Relaxed crystal structures

Sc3ReO (R-3c), relaxed in r2SCAN:
{"group": "R-3c", "cell": {"a": 6.115, "c": 14.93}, "sites": [["Sc", "18e", 0.5436, 0, 0.25], ["Re", "6a", 0, 0, 0.25], ["O", "6b", 0, 0, 0]]}
